Relaxed crystal structures

Hg(IO3)2 (P21/c), relaxed in r2SCAN+rVV10:
{"group": "P2_1/c", "cell": {"a": 8.092, "b": 5.577, "c": 6.161, "beta": 99.71}, "sites": [["Hg", "2a", 0, 0, 0], ["I", "4e", 0.2979, 0.4797, 1.0242], ["O", "4e", 0.113, 0.3079, 0.8685], ["O", "4e", 0.234, 0.756, 0.8821], ["O", "4e", 0.4356, 0.3601, 0.8401]]}

HgTe2O5 (P-1), relaxed in r2SCAN+rVV10:
{"group": "P-1", "cell": {"a": 9.172, "b": 5.357, "c": 5.44, "alpha": 99.86, "beta": 77.49, "gamma": 98.47}, "sites": [["Hg", "1a", 0, 0, 0], ["Hg", "1g", 0, 0.5, 0.5], ["Te", "2i", 0.3764, 0.5248, 0.8283], ["Te", "2i", 0.2752, -0.0127, 0.3834], ["O", "2i", 0.115, 0.1023, 0.2915], ["O", "2i", 0.2333, 0.6548, 0.1079], ["O", "2i", 0.2267, 0.2639, 0.6956], ["O", "2i", 0.177, 0.7565, 0.6111], ["O", "2i", 0.4449, 0.2648, -0.0442]]}

HgTe2O5 (P21/c), relaxed in r2SCAN+rVV10:
{"group": "P2_1/c", "cell": {"a": 6.711, "b": 6.041, "c": 14.582, "beta": 118.59}, "sites": [["Hg", "4e", 0.992, 0.282, 0.9078], ["Te", "4e", 0.6915, 0.8189, 0.8113], ["Te", "4e", 0.3288, 0.7486, 0.9157], ["O", "4e", 0.037, 0.8742, 0.8502], ["O", "4e", 0.257, 0.449, 0.8921], ["O", "4e", 0.7716, 0.5985, 0.9122], ["O", "4e", 0.7341, 0.0622, 0.9003], ["O", "4e", 0.3611, 0.7972, 0.7943]]}

HgTeO3 (Aem2), relaxed in r2SCAN+rVV10:
{"group": "Aem2", "cell": {"a": 4.843, "b": 8.057, "c": 7.528}, "sites": [["Hg", "4a", 0, 0, 0], ["Te", "4c", 0.494, 0.25, 0.2041], ["O", "4c", 0.3153, 0.25, 0.4506], ["O", "8d", 0.2487, 0.0787, 0.7533]]}

HgTe2O5 (P21), relaxed in r2SCAN:
{"group": "P2_1", "cell": {"a": 9.249, "b": 5.573, "c": 5.169, "beta": 98.75}, "sites": [["Hg", "2a", -0.0247, 0, 0.7435], ["Te", "2a", 0.3648, 0.519, 0.837], ["Te", "2a", 0.2528, 0.0125, 0.3716], ["O", "2a", 0.1027, 0.1332, 0.1259], ["O", "2a", 0.2511, 0.6307, 0.0751], ["O", "2a", 0.2167, 0.2518, 0.623], ["O", "2a", 0.1386, 0.7875, 0.5247], ["O", "2a", 0.4602, 0.278, 0.0563]]}

Hg(IO3)2 (P21), relaxed in r2SCAN+rVV10:
{"group": "P2_1", "cell": {"a": 9.495, "b": 5.646, "c": 5.524, "beta": 107.01}, "sites": [["Hg", "2a", 0.986, 0, 0.7313], ["I", "2a", 0.3543, 0.5246, 0.0263], ["I", "2a", 0.2452, 0.03, 0.4196], ["O", "2a", 0.1017, 0.1303, 0.1361], ["O", "2a", 0.2085, 0.6788, 0.1256], ["O", "2a", 0.1894, 0.259, 0.6067], ["O", "2a", 0.1411, 0.8041, 0.5475], ["O", "2a", 0.4036, 0.3076, 0.2793], ["O", "2a", 0.4994, 0.7341, 0.1642]]}

Hg(IO3)2 (P21), relaxed in HSE06+D3:
{"group": "P2_1", "cell": {"a": 9.629, "b": 5.665, "c": 5.67, "beta": 112.63}, "sites": [["Hg", "2a", 1.023, 0, 0.7281], ["I", "2a", 0.3587, 0.5628, 0.0313], ["I", "2a", 0.2419, 0.0834, 0.3928], ["O", "2a", 0.0994, 0.1957, 0.0938], ["O", "2a", 0.2548, 0.8194, 0.0708], ["O", "2a", 0.1655, 0.2881, 0.5653], ["O", "2a", 0.1467, 0.836, 0.472], ["O", "2a", 0.3956, 0.4194, 0.3309], ["O", "2a", 0.541, 0.6913, 0.1073]]}

Hg(IO3)2 (P21), relaxed in r2SCAN+rVV10:
{"group": "P2_1", "cell": {"a": 9.614, "b": 5.675, "c": 5.672, "beta": 112.69}, "sites": [["Hg", "2a", 0.0223, 0, 0.7279], ["I", "2a", 0.3575, 0.5618, 0.0329], ["I", "2a", 0.2442, 0.0836, 0.3967], ["O", "2a", 0.0998, 0.2014, 0.0962], ["O", "2a", 0.2546, 0.8255, 0.0668], ["O", "2a", 0.1653, 0.2856, 0.5726], ["O", "2a", 0.149, 0.8311, 0.4729], ["O", "2a", 0.3977, 0.4284, 0.3416], ["O", "2a", 0.5422, 0.6872, 0.1032]]}
